Relaxed structures from a DFT study of an adlayer of C2H5 on Cu(111)

They can include metastable forms and reference structures, such as a clean host or a free molecule. Learned potentials proposed many of the starting structures, and made any amorphous part.

A slab (C6Cu64H15), relaxed in rev-vdW-DF2 with the first 32 atoms held:
85
Lattice="10.2041 0 0 -5.102 8.837 0 0 0 22.5" pbc="T T F"
Cu 1.276 0.736 6
Cu 3.826 0.736 6
Cu 6.378 0.736 6
Cu 8.929 0.736 6
Cu 0 2.946 6
Cu 2.551 2.946 6
Cu 5.102 2.946 6
Cu 7.653 2.946 6
Cu -1.276 5.155 6
Cu 1.275 5.155 6
Cu 3.826 5.155 6
Cu 6.378 5.155 6
Cu -2.551 7.364 6
Cu 0 7.364 6
Cu 2.551 7.364 6
Cu 5.102 7.364 6
Cu 0 0 8.083
Cu 2.551 0 8.083
Cu 5.102 0 8.083
Cu 7.653 0 8.083
Cu -1.276 2.209 8.083
Cu 1.275 2.209 8.083
Cu 3.826 2.209 8.083
Cu 6.378 2.209 8.083
Cu -2.551 4.418 8.083
Cu 0 4.418 8.083
Cu 2.551 4.418 8.083
Cu 5.102 4.418 8.083
Cu -3.827 6.628 8.083
Cu -1.276 6.628 8.083
Cu 1.276 6.628 8.083
Cu 3.826 6.628 8.083
Cu 2.525 1.492 10.141
Cu 5.084 1.495 10.123
Cu 7.628 1.485 10.126
Cu -1.298 3.702 10.129
Cu 6.344 3.713 10.14
Cu 5.071 5.909 10.147
Cu -1.303 8.106 10.136
Cu 3.797 8.113 10.137
Cu -0.017 1.481 10.151
Cu 1.264 3.691 10.154
Cu 3.769 3.702 10.198
Cu -2.609 5.911 10.178
Cu -0.031 5.92 10.151
Cu 2.559 5.895 10.18
Cu -3.825 8.133 10.202
Cu 1.218 8.098 10.178
Cu 3.834 0.768 12.117
Cu 6.368 0.763 12.19
Cu 8.883 0.759 12.198
Cu 5.087 2.93 12.16
Cu -0.07 2.982 12.178
Cu 7.618 2.956 12.188
Cu -1.325 5.138 12.169
Cu 1.255 5.182 12.162
Cu 2.502 7.394 12.196
Cu 5.071 7.434 12.172
Cu 1.243 0.798 12.268
Cu 2.485 2.917 12.335
Cu 3.843 5.174 12.349
Cu 6.306 5.179 12.267
Cu -2.549 7.375 12.268
Cu -0.086 7.387 12.351
C 2.07 2.019 14.169
C 4.851 5.092 14.178
C -1.174 7.522 14.153
H 1.605 1.016 14.309
H 5.946 4.943 14.317
H -2.277 7.62 14.285
H 3.11 1.885 14.513
H 4.405 4.148 14.535
H -0.776 8.488 14.506
H -1.118 5.408 14.743
H 4.885 7.216 14.734
H 0.266 3.105 14.781
H 1.759 4.037 14.975
H 0.409 6.266 15.009
C 4.404 6.273 15.045
C -0.685 6.376 15.046
H 3.317 6.439 14.99
C 1.331 3.026 15.055
H 1.381 2.725 16.118
H 4.667 6.1 16.105
H -0.971 6.554 16.099

A slab (C8Cu64H20), relaxed in rev-vdW-DF2 with the first 32 atoms held:
92
Lattice="10.2041 0 0 -5.102 8.837 0 0 0 22.5" pbc="T T F"
Cu 1.276 0.736 6
Cu 3.826 0.736 6
Cu 6.378 0.736 6
Cu 8.929 0.736 6
Cu 0 2.946 6
Cu 2.551 2.946 6
Cu 5.102 2.946 6
Cu 7.653 2.946 6
Cu -1.276 5.155 6
Cu 1.275 5.155 6
Cu 3.826 5.155 6
Cu 6.378 5.155 6
Cu -2.551 7.364 6
Cu 0 7.364 6
Cu 2.551 7.364 6
Cu 5.102 7.364 6
Cu 0 0 8.083
Cu 2.551 0 8.083
Cu 5.102 0 8.083
Cu 7.653 0 8.083
Cu -1.276 2.209 8.083
Cu 1.275 2.209 8.083
Cu 3.826 2.209 8.083
Cu 6.378 2.209 8.083
Cu -2.551 4.418 8.083
Cu 0 4.418 8.083
Cu 2.551 4.418 8.083
Cu 5.102 4.418 8.083
Cu -3.827 6.628 8.083
Cu -1.276 6.628 8.083
Cu 1.276 6.628 8.083
Cu 3.826 6.628 8.083
Cu 2.522 1.492 10.132
Cu 7.625 1.492 10.132
Cu -2.561 5.903 10.144
Cu -0.022 5.908 10.141
Cu 2.542 5.903 10.145
Cu 5.08 5.908 10.142
Cu -1.293 8.117 10.143
Cu 3.81 8.117 10.143
Cu -0.034 1.511 10.157
Cu 5.069 1.51 10.156
Cu -1.276 3.712 10.205
Cu 1.234 3.683 10.158
Cu 3.826 3.712 10.207
Cu 6.336 3.683 10.158
Cu -3.888 8.108 10.181
Cu 1.214 8.109 10.18
Cu 1.28 5.164 12.143
Cu 6.382 5.163 12.142
Cu 1.237 0.751 12.183
Cu 3.785 0.755 12.165
Cu 6.34 0.752 12.183
Cu 8.888 0.754 12.167
Cu 2.53 2.965 12.173
Cu 7.634 2.965 12.173
Cu -2.609 7.409 12.166
Cu 2.492 7.409 12.165
Cu -1.278 5.203 12.266
Cu 3.825 5.202 12.269
Cu -0.07 7.347 12.344
Cu 5.032 7.346 12.345
Cu -0.011 2.941 12.409
Cu 5.092 2.938 12.409
C -0.733 6.549 14.167
C 4.379 6.524 14.165
H -1.151 5.53 14.327
H 3.943 5.511 14.322
C 0.108 2.797 14.42
C 5.213 2.754 14.416
H -1.538 7.234 14.479
H 3.588 7.221 14.484
H 6.002 2.022 14.647
H 0.879 2.047 14.657
H 5.587 3.74 14.736
H 0.506 3.777 14.729
H 3.547 1.396 14.842
H 6.399 5.944 14.813
H 1.293 6.007 14.83
H 8.614 1.485 14.859
H 3.107 3.111 14.924
H 8.215 3.211 14.92
H -4.147 7.673 14.993
H 0.923 7.733 14.992
C 3.917 2.394 15.134
C -1.197 2.477 15.14
C 0.491 6.723 15.075
C 5.609 6.669 15.069
H 5.334 6.508 16.128
H 0.213 6.566 16.134
H 4.068 2.38 16.231
H -1.048 2.474 16.237

A slab (C8Cu64H20), relaxed in rev-vdW-DF2 with the first 32 atoms held:
92
Lattice="10.2041 0 0 -5.102 8.837 0 0 0 22.5" pbc="T T F"
Cu 1.276 0.736 6
Cu 3.826 0.736 6
Cu 6.378 0.736 6
Cu 8.929 0.736 6
Cu 0 2.946 6
Cu 2.551 2.946 6
Cu 5.102 2.946 6
Cu 7.653 2.946 6
Cu -1.276 5.155 6
Cu 1.275 5.155 6
Cu 3.826 5.155 6
Cu 6.378 5.155 6
Cu -2.551 7.364 6
Cu 0 7.364 6
Cu 2.551 7.364 6
Cu 5.102 7.364 6
Cu 0 0 8.083
Cu 2.551 0 8.083
Cu 5.102 0 8.083
Cu 7.653 0 8.083
Cu -1.276 2.209 8.083
Cu 1.275 2.209 8.083
Cu 3.826 2.209 8.083
Cu 6.378 2.209 8.083
Cu -2.551 4.418 8.083
Cu 0 4.418 8.083
Cu 2.551 4.418 8.083
Cu 5.102 4.418 8.083
Cu -3.827 6.628 8.083
Cu -1.276 6.628 8.083
Cu 1.276 6.628 8.083
Cu 3.826 6.628 8.083
Cu 2.513 1.478 10.143
Cu 7.618 1.477 10.132
Cu 1.239 3.685 10.145
Cu 6.36 3.698 10.124
Cu -2.57 5.929 10.143
Cu -0.028 5.929 10.148
Cu 2.537 5.907 10.139
Cu 5.082 5.913 10.139
Cu -1.308 8.121 10.139
Cu 3.81 8.105 10.149
Cu -0.033 1.477 10.16
Cu 5.104 1.477 10.16
Cu -1.266 3.673 10.168
Cu 3.801 3.721 10.156
Cu 1.213 8.129 10.194
Cu -3.87 8.116 10.27
Cu 1.239 5.176 12.142
Cu 2.466 7.37 12.147
Cu 8.862 0.74 12.159
Cu 3.807 0.794 12.153
Cu 2.56 2.99 12.167
Cu 5.081 2.981 12.17
Cu 7.62 2.984 12.168
Cu -1.29 5.123 12.174
Cu 6.381 5.162 12.155
Cu 1.215 0.799 12.285
Cu 3.813 5.187 12.26
Cu -2.553 7.382 12.267
Cu -0.106 7.397 12.319
Cu 6.4 0.783 12.369
Cu 0.011 2.929 12.354
Cu 5.03 7.32 12.36
C -1.15 7.618 14.134
C 0.571 1.988 14.17
C 4.321 6.485 14.157
C 7.08 0.79 14.293
H 0.832 0.917 14.334
H 3.796 5.504 14.254
H -2.253 7.621 14.283
H 8.158 0.603 14.442
H 3.564 7.222 14.476
H -0.833 8.622 14.464
H -0.461 2.069 14.553
H 2.567 2.76 14.67
H 1.467 8.717 14.651
H 7.189 2.927 14.788
H -0.931 5.532 14.772
H 1.256 3.929 14.927
H 6.256 5.727 14.869
H 5.575 2.229 14.989
C 1.517 2.862 14.998
C -0.557 6.534 15.042
H 0.543 6.494 14.979
C 6.651 2.016 15.101
C 5.496 6.478 15.141
H -4.206 7.457 15.185
H 1.479 2.578 16.067
H -0.823 6.72 16.1
H 6.853 1.866 16.179
H 5.146 6.247 16.164

A slab (C8Cu64H20), relaxed in rev-vdW-DF2 with the first 32 atoms held:
92
Lattice="10.2041 0 0 -5.102 8.837 0 0 0 22.5" pbc="T T F"
Cu 1.276 0.736 6
Cu 3.826 0.736 6
Cu 6.378 0.736 6
Cu 8.929 0.736 6
Cu 0 2.946 6
Cu 2.551 2.946 6
Cu 5.102 2.946 6
Cu 7.653 2.946 6
Cu -1.276 5.155 6
Cu 1.275 5.155 6
Cu 3.826 5.155 6
Cu 6.378 5.155 6
Cu -2.551 7.364 6
Cu 0 7.364 6
Cu 2.551 7.364 6
Cu 5.102 7.364 6
Cu 0 0 8.083
Cu 2.551 0 8.083
Cu 5.102 0 8.083
Cu 7.653 0 8.083
Cu -1.276 2.209 8.083
Cu 1.275 2.209 8.083
Cu 3.826 2.209 8.083
Cu 6.378 2.209 8.083
Cu -2.551 4.418 8.083
Cu 0 4.418 8.083
Cu 2.551 4.418 8.083
Cu 5.102 4.418 8.083
Cu -3.827 6.628 8.083
Cu -1.276 6.628 8.083
Cu 1.276 6.628 8.083
Cu 3.826 6.628 8.083
Cu 2.522 1.492 10.132
Cu 7.624 1.492 10.132
Cu -2.561 5.904 10.145
Cu -0.022 5.909 10.141
Cu 2.541 5.904 10.145
Cu 5.08 5.909 10.141
Cu -1.293 8.117 10.143
Cu 3.809 8.117 10.143
Cu -0.033 1.512 10.157
Cu 5.069 1.512 10.157
Cu -1.276 3.712 10.206
Cu 1.234 3.683 10.158
Cu 3.826 3.712 10.206
Cu 6.336 3.683 10.158
Cu -3.888 8.11 10.181
Cu 1.214 8.109 10.181
Cu 1.279 5.164 12.143
Cu 6.382 5.165 12.143
Cu 1.238 0.753 12.183
Cu 3.785 0.756 12.166
Cu 6.34 0.753 12.183
Cu 8.887 0.756 12.166
Cu 2.531 2.966 12.173
Cu 7.633 2.966 12.173
Cu -2.61 7.41 12.167
Cu 2.492 7.41 12.167
Cu -1.278 5.205 12.267
Cu 3.824 5.204 12.266
Cu -0.071 7.348 12.344
Cu 5.031 7.348 12.344
Cu -0.011 2.943 12.41
Cu 5.091 2.944 12.41
C -0.738 6.543 14.165
C 4.361 6.548 14.165
H -1.159 5.525 14.323
H 3.944 5.529 14.324
C 0.112 2.8 14.42
C 5.213 2.808 14.421
H -1.542 7.23 14.477
H 3.554 7.232 14.476
H 0.886 2.054 14.657
H 5.993 2.068 14.659
H 0.507 3.782 14.728
H 5.6 3.794 14.728
H 1.286 5.997 14.827
H 6.386 6.011 14.831
H 3.531 1.478 14.863
H 8.624 1.482 14.864
H 3.111 3.199 14.92
H 8.218 3.206 14.923
H -4.192 7.735 14.996
H 0.917 7.722 14.996
C -1.19 2.476 15.143
C 3.912 2.474 15.142
C 0.485 6.711 15.075
C 5.582 6.724 15.076
H 0.206 6.55 16.133
H 5.303 6.564 16.134
H -1.04 2.475 16.24
H 4.061 2.475 16.239

A slab (C8Cu64H20), relaxed in rev-vdW-DF2 with the first 32 atoms held:
92
Lattice="10.2041 0 0 -5.102 8.837 0 0 0 22.5" pbc="T T F"
Cu 1.276 0.736 6
Cu 3.826 0.736 6
Cu 6.378 0.736 6
Cu 8.929 0.736 6
Cu 0 2.946 6
Cu 2.551 2.946 6
Cu 5.102 2.946 6
Cu 7.653 2.946 6
Cu -1.276 5.155 6
Cu 1.275 5.155 6
Cu 3.826 5.155 6
Cu 6.378 5.155 6
Cu -2.551 7.364 6
Cu 0 7.364 6
Cu 2.551 7.364 6
Cu 5.102 7.364 6
Cu 0 0 8.083
Cu 2.551 0 8.083
Cu 5.102 0 8.083
Cu 7.653 0 8.083
Cu -1.276 2.209 8.083
Cu 1.275 2.209 8.083
Cu 3.826 2.209 8.083
Cu 6.378 2.209 8.083
Cu -2.551 4.418 8.083
Cu 0 4.418 8.083
Cu 2.551 4.418 8.083
Cu 5.102 4.418 8.083
Cu -3.827 6.628 8.083
Cu -1.276 6.628 8.083
Cu 1.276 6.628 8.083
Cu 3.826 6.628 8.083
Cu 2.526 1.479 10.139
Cu 7.631 1.487 10.119
Cu 6.339 3.697 10.131
Cu -0.046 5.906 10.143
Cu 2.522 5.917 10.142
Cu 5.074 5.913 10.149
Cu -1.314 8.106 10.141
Cu 3.8 8.111 10.141
Cu -0.011 1.478 10.153
Cu 5.077 1.522 10.164
Cu -1.306 3.743 10.169
Cu 1.268 3.679 10.152
Cu 3.784 3.665 10.178
Cu -2.601 5.896 10.18
Cu -3.854 8.116 10.248
Cu 1.274 8.096 10.169
Cu 3.829 0.747 12.148
Cu 7.631 2.953 12.146
Cu 3.731 5.136 12.131
Cu 1.229 5.168 12.141
Cu 6.351 0.765 12.167
Cu 8.894 0.791 12.163
Cu -0.073 3.002 12.172
Cu 6.292 5.129 12.205
Cu 0.007 7.404 12.178
Cu 1.257 0.781 12.28
Cu 2.481 2.897 12.335
Cu 5.09 3.003 12.339
Cu -2.569 7.353 12.276
Cu 2.572 7.388 12.35
Cu 5.027 7.403 12.264
Cu -1.325 5.236 12.357
C 2.123 1.915 14.16
C 5.394 3.985 14.156
C -1.73 6.169 14.19
C 3.646 7.381 14.161
H 1.571 0.957 14.305
H 5.893 4.97 14.285
H -2.558 6.895 14.35
H 4.724 7.129 14.295
H 3.147 1.69 14.505
H 4.358 4.166 14.489
H 3.118 6.485 14.533
H -2.121 5.218 14.593
H -0.111 7.59 14.633
H 8.956 0.667 14.69
H 7.143 2.835 14.818
H 0.418 3.148 14.781
H 0.311 5.894 14.943
H 7.346 0.001 15.006
H 5.613 1.971 15.009
H 1.983 3.956 14.968
C -0.51 6.625 14.996
C 3.318 8.6 15.028
C 1.475 2.982 15.051
C 6.079 2.967 15.076
H 1.51 2.681 16.115
H 6.024 3.29 16.133
H -0.771 6.764 16.062
H 3.603 8.423 16.082

A slab (C10Cu64H25), relaxed in rev-vdW-DF2 with the first 32 atoms held:
99
Lattice="10.2041 0 0 -5.102 8.837 0 0 0 22.5" pbc="T T F"
Cu 1.276 0.736 6
Cu 3.826 0.736 6
Cu 6.378 0.736 6
Cu 8.929 0.736 6
Cu 0 2.946 6
Cu 2.551 2.946 6
Cu 5.102 2.946 6
Cu 7.653 2.946 6
Cu -1.276 5.155 6
Cu 1.275 5.155 6
Cu 3.826 5.155 6
Cu 6.378 5.155 6
Cu -2.551 7.364 6
Cu 0 7.364 6
Cu 2.551 7.364 6
Cu 5.102 7.364 6
Cu 0 0 8.083
Cu 2.551 0 8.083
Cu 5.102 0 8.083
Cu 7.653 0 8.083
Cu -1.276 2.209 8.083
Cu 1.275 2.209 8.083
Cu 3.826 2.209 8.083
Cu 6.378 2.209 8.083
Cu -2.551 4.418 8.083
Cu 0 4.418 8.083
Cu 2.551 4.418 8.083
Cu 5.102 4.418 8.083
Cu -3.827 6.628 8.083
Cu -1.276 6.628 8.083
Cu 1.276 6.628 8.083
Cu 3.826 6.628 8.083
Cu -0.027 1.496 10.135
Cu 5.076 1.479 10.126
Cu -1.293 3.702 10.145
Cu 3.799 3.699 10.13
Cu -2.586 5.914 10.134
Cu 2.537 5.883 10.13
Cu 1.247 8.102 10.131
Cu 3.818 8.116 10.148
Cu 2.526 1.521 10.168
Cu 7.618 1.472 10.156
Cu 1.229 3.667 10.198
Cu 6.369 3.726 10.174
Cu -0.042 5.933 10.189
Cu 5.079 5.912 10.249
Cu -3.877 8.103 10.174
Cu -1.306 8.102 10.161
Cu 5.1 2.949 12.134
Cu 2.529 7.346 12.124
Cu 6.333 0.733 12.201
Cu 8.911 0.738 12.172
Cu 1.266 0.781 12.159
Cu 3.768 0.764 12.159
Cu 7.617 2.934 12.192
Cu 3.798 5.115 12.247
Cu -1.318 5.197 12.18
Cu 1.214 5.183 12.153
Cu -2.613 7.396 12.196
Cu -0.092 2.933 12.341
Cu 6.41 5.208 12.327
Cu -0.003 7.45 12.345
Cu 2.539 3.009 12.351
Cu 5.011 7.419 12.419
C -2.642 5.695 14.044
C -1.135 2.507 14.109
H 8.041 2.911 14.219
C 3.073 3.93 14.155
H -1.617 5.283 14.173
C 0.3 8.338 14.192
H 6.121 0.345 14.294
H 8.96 1.436 14.338
H 3.74 4.813 14.269
H -2.519 6.769 14.287
C 4.419 7.764 14.344
H 3.474 8.327 14.432
H 2.095 4.277 14.518
H -0.669 8.757 14.508
H 4.177 6.758 14.722
H 0.762 0.529 14.769
H 4.634 2.507 14.756
H 6.496 3.977 14.931
H 1.69 6.77 14.868
H 2.99 1.913 15.021
H -0.086 4.215 15.033
C 3.619 2.816 15.055
C 6.673 5.046 15.118
C 0.723 7.217 15.146
C -0.261 3.142 15.197
H 5.69 5.529 15.181
H -0.019 6.405 15.167
C -4.706 8.424 15.205
H 0.724 2.659 15.256
H -3.831 7.776 15.337
H 3.667 3.149 16.11
H 7.147 5.134 16.114
H -0.74 3.034 16.188
H 0.816 7.598 16.181
H 5.112 8.656 16.216

A slab (C10Cu64H25), relaxed in rev-vdW-DF2 with the first 32 atoms held:
99
Lattice="10.2041 0 0 -5.102 8.837 0 0 0 22.5" pbc="T T F"
Cu 1.276 0.736 6
Cu 3.826 0.736 6
Cu 6.378 0.736 6
Cu 8.929 0.736 6
Cu 0 2.946 6
Cu 2.551 2.946 6
Cu 5.102 2.946 6
Cu 7.653 2.946 6
Cu -1.276 5.155 6
Cu 1.275 5.155 6
Cu 3.826 5.155 6
Cu 6.378 5.155 6
Cu -2.551 7.364 6
Cu 0 7.364 6
Cu 2.551 7.364 6
Cu 5.102 7.364 6
Cu 0 0 8.083
Cu 2.551 0 8.083
Cu 5.102 0 8.083
Cu 7.653 0 8.083
Cu -1.276 2.209 8.083
Cu 1.275 2.209 8.083
Cu 3.826 2.209 8.083
Cu 6.378 2.209 8.083
Cu -2.551 4.418 8.083
Cu 0 4.418 8.083
Cu 2.551 4.418 8.083
Cu 5.102 4.418 8.083
Cu -3.827 6.628 8.083
Cu -1.276 6.628 8.083
Cu 1.276 6.628 8.083
Cu 3.826 6.628 8.083
Cu 5.07 1.472 10.147
Cu 7.636 1.495 10.137
Cu 1.24 3.694 10.144
Cu 6.371 3.68 10.138
Cu 2.516 5.89 10.147
Cu 5.089 5.897 10.131
Cu -1.306 8.109 10.13
Cu 1.258 8.139 10.147
Cu 3.817 8.098 10.132
Cu 0.017 1.474 10.164
Cu 2.521 1.519 10.174
Cu -1.333 3.703 10.224
Cu 3.783 3.715 10.178
Cu -2.547 5.93 10.177
Cu -0.035 5.87 10.185
Cu -3.869 8.095 10.186
Cu 8.938 0.734 12.122
Cu 5.044 2.969 12.143
Cu 6.385 5.141 12.117
Cu 0 7.387 12.149
Cu 2.492 7.396 12.149
Cu 3.804 0.767 12.181
Cu -0.034 2.931 12.175
Cu 1.248 5.156 12.236
Cu 3.84 5.218 12.223
Cu -2.556 7.428 12.24
Cu 1.293 0.713 12.297
Cu 6.357 0.773 12.264
Cu 2.478 3.023 12.334
Cu 5.012 7.324 12.291
Cu 7.584 2.884 12.364
Cu -1.326 5.172 12.406
C 4.483 6.451 14.13
C -2.91 8.637 14.082
C 6.99 1.933 14.162
C 1.963 3.814 14.187
H 6.715 0.859 14.283
H 1.792 4.906 14.285
H 4.182 5.398 14.306
H -2.877 7.555 14.307
H 1.18 0.095 14.422
C -1.726 5.245 14.392
H -2.752 5.621 14.541
H 5.523 6.481 14.5
H 4.28 0.261 14.608
H 8.009 1.977 14.585
H 4.997 2.741 14.571
H -0.088 3.168 14.62
H 2.976 3.673 14.604
H -1.741 4.204 14.741
H 2.539 7.321 14.681
H -0.585 7.078 14.802
C 3.254 0.509 14.926
H 3.16 1.599 14.877
H 3.908 8.422 14.911
C 6.017 2.78 14.987
C 0.928 3.07 15.032
H 6.313 3.837 15.023
C 3.6 7.366 14.985
H 1.14 1.998 15.101
C -0.739 6.072 15.213
H 0.249 5.598 15.264
H 3.168 0.216 15.99
H 5.955 2.416 16.03
H 0.899 3.465 16.065
H 3.647 7.079 16.052
H -1.094 6.191 16.255

A slab (C10Cu64H25), relaxed in rev-vdW-DF2 with the first 32 atoms held:
99
Lattice="10.2041 0 0 -5.102 8.837 0 0 0 22.5" pbc="T T F"
Cu 1.276 0.736 6
Cu 3.826 0.736 6
Cu 6.378 0.736 6
Cu 8.929 0.736 6
Cu 0 2.946 6
Cu 2.551 2.946 6
Cu 5.102 2.946 6
Cu 7.653 2.946 6
Cu -1.276 5.155 6
Cu 1.275 5.155 6
Cu 3.826 5.155 6
Cu 6.378 5.155 6
Cu -2.551 7.364 6
Cu 0 7.364 6
Cu 2.551 7.364 6
Cu 5.102 7.364 6
Cu 0 0 8.083
Cu 2.551 0 8.083
Cu 5.102 0 8.083
Cu 7.653 0 8.083
Cu -1.276 2.209 8.083
Cu 1.275 2.209 8.083
Cu 3.826 2.209 8.083
Cu 6.378 2.209 8.083
Cu -2.551 4.418 8.083
Cu 0 4.418 8.083
Cu 2.551 4.418 8.083
Cu 5.102 4.418 8.083
Cu -3.827 6.628 8.083
Cu -1.276 6.628 8.083
Cu 1.276 6.628 8.083
Cu 3.826 6.628 8.083
Cu 5.07 1.487 10.12
Cu 7.623 1.48 10.146
Cu -1.311 3.691 10.135
Cu 1.264 3.693 10.147
Cu 3.785 3.695 10.145
Cu 2.539 5.902 10.132
Cu -3.85 8.112 10.132
Cu 1.241 8.098 10.135
Cu -0.037 1.477 10.156
Cu 2.5 1.51 10.19
Cu 6.358 3.706 10.182
Cu -2.593 5.899 10.158
Cu -0.03 5.928 10.173
Cu 5.106 5.903 10.218
Cu -1.298 8.098 10.169
Cu 3.82 8.135 10.201
Cu 6.298 0.721 12.132
Cu 1.208 0.738 12.2
Cu 3.79 0.768 12.155
Cu 5.044 2.946 12.152
Cu 7.63 2.921 12.238
Cu -0.01 2.98 12.153
Cu -1.298 5.166 12.162
Cu 1.244 5.18 12.165
Cu 3.807 5.178 12.188
Cu -2.598 7.371 12.175
Cu 2.528 7.359 12.157
Cu 8.834 0.811 12.334
Cu 5.107 7.407 12.314
Cu 2.513 2.983 12.415
Cu 6.388 5.088 12.433
Cu -0.031 7.399 12.412
C -4.064 8.193 14.008
H 1.154 0.45 14.178
C 8.211 1.622 14.154
H 7.297 2.239 14.229
H -3.061 7.788 14.249
C 2.583 3.436 14.392
H -2.186 4.428 14.445
C 7.02 4.884 14.368
C 0.053 7.796 14.397
H 7.865 0.639 14.521
H 3.227 4.323 14.509
H 0.624 8.717 14.594
H -0.527 3.16 14.708
H 1.572 3.745 14.692
H -3.049 5.929 14.678
H -0.987 8.008 14.695
H 4.051 1.888 14.927
H 1.673 6.422 14.938
H 4.957 6.581 14.918
H 5.84 3.136 15.01
H 0.057 5.697 15.022
C 5.135 7.657 15.039
H 4.16 8.153 14.959
C -0.934 2.208 15.088
H -0.082 1.533 15.237
C 0.622 6.626 15.196
H 2.38 1.45 15.296
C 3.085 2.292 15.266
C 6.056 4.171 15.312
H 5.085 4.679 15.383
H -1.365 2.413 16.086
H 5.512 7.817 16.066
H 3.22 2.634 16.311
H 6.476 4.128 16.335
H 0.581 6.837 16.282

A slab (C10Cu64H25), relaxed in rev-vdW-DF2 with the first 32 atoms held:
99
Lattice="10.2041 0 0 -5.102 8.837 0 0 0 22.5" pbc="T T F"
Cu 1.276 0.736 6
Cu 3.826 0.736 6
Cu 6.378 0.736 6
Cu 8.929 0.736 6
Cu 0 2.946 6
Cu 2.551 2.946 6
Cu 5.102 2.946 6
Cu 7.653 2.946 6
Cu -1.276 5.155 6
Cu 1.275 5.155 6
Cu 3.826 5.155 6
Cu 6.378 5.155 6
Cu -2.551 7.364 6
Cu 0 7.364 6
Cu 2.551 7.364 6
Cu 5.102 7.364 6
Cu 0 0 8.083
Cu 2.551 0 8.083
Cu 5.102 0 8.083
Cu 7.653 0 8.083
Cu -1.276 2.209 8.083
Cu 1.275 2.209 8.083
Cu 3.826 2.209 8.083
Cu 6.378 2.209 8.083
Cu -2.551 4.418 8.083
Cu 0 4.418 8.083
Cu 2.551 4.418 8.083
Cu 5.102 4.418 8.083
Cu -3.827 6.628 8.083
Cu -1.276 6.628 8.083
Cu 1.276 6.628 8.083
Cu 3.826 6.628 8.083
Cu 2.526 1.488 10.139
Cu 7.632 1.501 10.136
Cu 1.229 3.698 10.137
Cu 6.372 3.675 10.136
Cu 2.524 5.9 10.145
Cu 5.084 5.901 10.132
Cu -1.307 8.116 10.127
Cu 3.816 8.109 10.136
Cu -0.006 1.514 10.176
Cu 5.046 1.463 10.188
Cu 3.788 3.718 10.177
Cu -2.552 5.907 10.156
Cu -0.051 5.892 10.153
Cu -3.876 8.095 10.179
Cu 1.257 8.152 10.151
Cu -1.306 3.695 10.291
Cu 8.926 0.751 12.125
Cu 6.377 5.147 12.113
Cu 0.002 7.409 12.146
Cu 1.242 0.726 12.199
Cu 2.518 2.989 12.179
Cu 5.037 2.973 12.157
Cu 1.241 5.206 12.159
Cu -2.554 7.377 12.178
Cu 2.493 7.407 12.158
Cu 3.734 0.723 12.319
Cu 6.339 0.787 12.266
Cu 3.812 5.219 12.252
Cu 5.024 7.329 12.314
Cu 7.591 2.896 12.356
Cu 0.048 2.985 12.376
Cu -1.313 5.214 12.404
C 2.613 0.091 14.039
C 1.173 3.297 14.108
H 1.567 0.426 14.206
C 6.986 2.006 14.158
H 2.231 2.951 14.153
C 4.501 6.459 14.15
H -2.542 7.84 14.23
H 6.615 0.962 14.285
H 1.245 4.374 14.333
H 4.169 5.408 14.31
C -1.621 5.464 14.386
H 5.539 6.464 14.53
H 8.004 1.962 14.577
H 5.079 3.014 14.569
H -2.626 5.878 14.563
H -1.663 4.422 14.729
H -0.375 7.243 14.732
H 2.562 7.344 14.684
H 3.937 8.437 14.919
H 0.174 1.55 15.028
C 6.101 2.948 14.979
H 6.5 3.97 15.004
C 3.621 7.385 14.996
H 4.537 0.464 15.055
C 3.471 0.715 15.151
H 3.398 1.809 15.164
C 0.416 2.6 15.248
H 0.388 5.734 15.223
C -0.577 6.255 15.172
H -0.53 3.11 15.472
H 6.01 2.6 16.026
H 3.135 0.352 16.14
H 3.66 7.102 16.065
H 1.015 2.612 16.177
H -0.908 6.422 16.215
